Relaxed structures: LaZrNi8B2

In LaZrNi8B2, one Ni atom in 24 (12-fold site) was replaced by Cu or Zn. All runs used one cell of 36 atoms, in which the atoms and the lattice relaxed.

LaZrNi8B2 (P6/mmm), relaxed in r2SCAN:
{"group": "P6/mmm", "cell": {"a": 4.923, "c": 6.961}, "sites": [["B", "2d", "1/3", "2/3", 0.5], ["La", "1a", 0, 0, 0], ["Ni", "2c", "1/3", "2/3", 0], ["Ni", "6i", 0, 0.5, 0.2975], ["Zr", "1b", 0, 0, 0.5]]}

LaZrNi8B2 (P6/mmm), relaxed in PBEsol:
{"group": "P6/mmm", "cell": {"a": 4.892, "c": 6.936}, "sites": [["B", "2d", "1/3", "2/3", 0.5], ["La", "1a", 0, 0, 0], ["Ni", "2c", "1/3", "2/3", 0], ["Ni", "6i", 0, 0.5, 0.2962], ["Zr", "1b", 0, 0, 0.5]]}

LaZrNi8B2 (P6/mmm), relaxed in HSE06:
{"group": "P6/mmm", "cell": {"a": 4.924, "c": 6.959}, "sites": [["B", "2d", "1/3", "2/3", 0.5], ["La", "1a", 0, 0, 0], ["Ni", "2c", "1/3", "2/3", 0], ["Ni", "6i", 0, 0.5, 0.3008], ["Zr", "1b", 0, 0, 0.5]]}

Cu substituting for Ni (12-fold site) in LaZrNi8B2 (P6/mmm), 1 in 24, relaxed in r2SCAN:
36
Lattice="-7.3998 4.2674 -0.0001 -7.3998 -4.2674 -0.0001 4.9333 0 6.9669" pbc="T T T"
Ni -7.395 -1.43 0.004
Ni -2.475 -1.427 0.001
La -4.934 0 0.005
Ni -7.395 1.43 0.004
Ni -2.475 1.427 0.001
Cu -12.332 0 1.979
Ni -8.634 -2.135 2.073
Ni -6.167 -2.135 2.09
Ni -3.699 -2.133 2.088
Ni -7.405 0 2.07
Ni -2.461 0 2.068
Ni -8.634 2.135 2.073
Ni -6.167 2.135 2.09
Ni -3.699 2.133 2.088
B -4.93 -2.834 3.496
B -7.406 -1.419 3.484
B -2.464 -1.419 3.486
Zr -9.836 0 3.499
Zr -4.932 0 3.485
Zr -0.032 0 3.501
B -7.406 1.419 3.484
B -2.464 1.419 3.486
B -4.93 2.834 3.496
Ni -6.17 -2.136 4.887
Ni -3.695 -2.136 4.895
Ni -1.234 -2.132 4.898
Ni -7.4 0 4.898
Ni -2.468 0 4.9
Ni 2.467 0 4.889
Ni -6.17 2.136 4.887
Ni -3.695 2.136 4.895
Ni -1.234 2.132 4.898
Ni 0.004 -2.807 6.952
La -4.922 0 6.955
La 4.923 0 6.96
Ni 0.004 2.807 6.952

Cu substituting for Ni (12-fold site) in LaZrNi8B2 (P6/mmm), 1 in 24, relaxed in PBEsol:
36
Lattice="-7.3526 4.2398 -0.0001 -7.3526 -4.2398 -0.0001 4.9018 0 6.9433" pbc="T T T"
Ni -7.348 -1.421 0.004
Ni -2.458 -1.417 0
La -4.902 0 0.005
Ni -7.348 1.421 0.004
Ni -2.458 1.417 0
Cu -12.253 0 1.97
Ni -8.579 -2.121 2.057
Ni -6.128 -2.12 2.073
Ni -3.676 -2.118 2.07
Ni -7.358 0 2.053
Ni -2.446 0 2.051
Ni -8.579 2.121 2.057
Ni -6.128 2.12 2.073
Ni -3.676 2.118 2.07
B -4.898 -2.816 3.483
B -7.358 -1.409 3.473
B -2.449 -1.409 3.474
Zr -9.775 0 3.488
Zr -4.9 0 3.473
Zr -0.03 0 3.49
B -7.358 1.409 3.473
B -2.449 1.409 3.474
B -4.898 2.816 3.483
Ni -6.13 -2.122 4.88
Ni -3.672 -2.122 4.888
Ni -1.226 -2.119 4.889
Ni -7.353 0 4.892
Ni -2.452 0 4.893
Ni 2.451 0 4.88
Ni -6.13 2.122 4.88
Ni -3.672 2.122 4.888
Ni -1.226 2.119 4.889
Ni 0.003 -2.79 6.929
La -4.892 0 6.934
La 4.892 0 6.939
Ni 0.003 2.79 6.929

Cu substituting for Ni (12-fold site) in LaZrNi8B2 (P6/mmm), 1 in 24, relaxed in HSE06:
36
Lattice="-7.404 4.2706 -0.0005 -7.404 -4.2706 -0.0005 4.9364 0 6.9681" pbc="T T T"
Ni -7.399 -1.429 0.004
Ni -2.478 -1.428 0.001
La -4.936 0 0.01
Ni -7.399 1.429 0.004
Ni -2.478 1.428 0.001
Cu -12.339 0 1.975
Ni -8.638 -2.137 2.091
Ni -6.171 -2.139 2.116
Ni -3.7 -2.135 2.115
Ni -7.412 0 2.095
Ni -2.46 0 2.093
Ni -8.638 2.137 2.091
Ni -6.171 2.139 2.116
Ni -3.7 2.135 2.115
B -4.932 -2.831 3.501
B -7.41 -1.423 3.483
B -2.464 -1.421 3.486
Zr -9.834 0 3.5
Zr -4.935 0 3.486
Zr -0.037 0 3.506
B -7.41 1.423 3.483
B -2.464 1.421 3.486
B -4.932 2.831 3.501
Ni -6.175 -2.138 4.864
Ni -3.695 -2.138 4.872
Ni -1.234 -2.133 4.88
Ni -7.406 0 4.871
Ni -2.469 0 4.876
Ni 2.469 0 4.868
Ni -6.175 2.138 4.864
Ni -3.695 2.138 4.872
Ni -1.234 2.133 4.88
Ni 0.006 -2.809 6.95
Ni 0.006 2.809 6.95
La -4.919 0 6.953
La 4.919 0 6.962

Zn substituting for Ni (12-fold site) in LaZrNi8B2 (P6/mmm), 1 in 24, relaxed in r2SCAN:
36
Lattice="-7.413 4.274 0 -7.413 -4.274 0 4.942 0 6.9811" pbc="T T T"
Ni -9.91 -2.831 0.005
Ni -7.39 -1.443 0.008
La -4.941 0 0.019
Ni -7.39 1.443 0.008
Ni -9.91 2.831 0.005
Zn -12.355 0 1.864
Ni -6.18 -2.15 2.114
Ni -8.65 -2.139 2.081
Ni -3.703 -2.149 2.11
Ni -7.413 0 2.071
Ni -2.472 0 2.071
Ni -8.65 2.139 2.081
Ni -3.703 2.149 2.11
Ni -6.18 2.15 2.114
B -4.934 -2.834 3.531
B -7.422 -1.416 3.488
B -2.468 -1.416 3.493
Zr -9.842 0 3.516
Zr -4.941 0 3.492
Zr -0.044 0 3.521
B -7.422 1.416 3.488
B -2.468 1.416 3.493
B -4.934 2.834 3.531
Ni -6.185 -2.134 4.893
Ni -3.696 -2.134 4.911
Ni -1.237 -2.137 4.904
Ni -7.417 0 4.91
Ni -2.464 0 4.913
Ni 2.468 0 4.911
Ni -6.185 2.134 4.893
Ni -3.696 2.134 4.911
Ni -1.237 2.137 4.904
Ni 0.003 -2.783 6.942
Ni 0.003 2.783 6.942
La -4.894 0 6.953
La 4.893 0 6.964

Zn substituting for Ni (12-fold site) in LaZrNi8B2 (P6/mmm), 1 in 24, relaxed in PBEsol:
36
Lattice="-7.3633 4.2452 -0.0002 -7.3633 -4.2452 -0.0002 4.909 0 6.9596" pbc="T T T"
Ni -9.842 -2.813 0.004
Ni -7.341 -1.435 0.008
La -4.908 0 0.018
Ni -7.341 1.435 0.008
Ni -9.842 2.813 0.004
Zn -12.272 0 1.857
Ni -8.592 -2.124 2.066
Ni -6.138 -2.133 2.098
Ni -3.679 -2.131 2.091
Ni -7.365 0 2.052
Ni -2.454 0 2.052
Ni -8.592 2.124 2.066
Ni -6.138 2.133 2.098
Ni -3.679 2.131 2.091
B -4.9 -2.817 3.516
B -7.373 -1.403 3.478
B -2.452 -1.405 3.482
Zr -9.779 0 3.508
Zr -4.908 0 3.48
Zr -0.043 0 3.512
B -7.373 1.403 3.478
B -2.452 1.405 3.482
B -4.9 2.817 3.516
Ni -6.143 -2.119 4.886
Ni -3.672 -2.119 4.906
Ni -1.229 -2.122 4.897
Ni -7.368 0 4.909
Ni -2.448 0 4.91
Ni 2.452 0 4.903
Ni -6.143 2.119 4.886
Ni -3.672 2.119 4.906
Ni -1.229 2.122 4.897
Ni 0.003 -2.761 6.923
La -4.866 0 6.931
La 4.865 0 6.943
Ni 0.003 2.761 6.923

Zn substituting for Ni (12-fold site) in LaZrNi8B2 (P6/mmm), 1 in 24, relaxed in HSE06:
36
Lattice="-7.4168 4.279 -0.0001 -7.4168 -4.279 -0.0001 4.9446 0 6.9831" pbc="T T T"
Ni -7.393 -1.441 0.007
Ni -2.504 -1.446 0.007
La -4.943 0 0.025
Ni -7.393 1.441 0.007
Ni -2.504 1.446 0.007
Zn -12.362 0 1.851
Ni -6.183 -2.165 2.141
Ni -3.704 -2.163 2.141
Ni -8.654 -2.142 2.098
Ni -7.41 0 2.1
Ni -2.479 0 2.101
Ni -8.654 2.142 2.098
Ni -6.183 2.165 2.141
Ni -3.704 2.163 2.141
B -4.938 -2.837 3.542
B -7.424 -1.423 3.484
B -2.47 -1.422 3.493
Zr -9.833 0 3.518
Zr -4.947 0 3.494
Zr -0.052 0 3.531
B -7.424 1.423 3.484
B -2.47 1.422 3.493
B -4.938 2.837 3.542
Ni -6.19 -2.136 4.871
Ni -3.696 -2.138 4.89
Ni -1.237 -2.14 4.89
Ni -7.424 0 4.877
Ni -2.465 0 4.884
Ni 2.468 0 4.898
Ni -6.19 2.136 4.871
Ni -3.696 2.138 4.89
Ni -1.237 2.14 4.89
Ni 0.006 -2.796 6.938
Ni 0.006 2.796 6.938
La -4.881 0 6.953
La 4.878 0 6.967
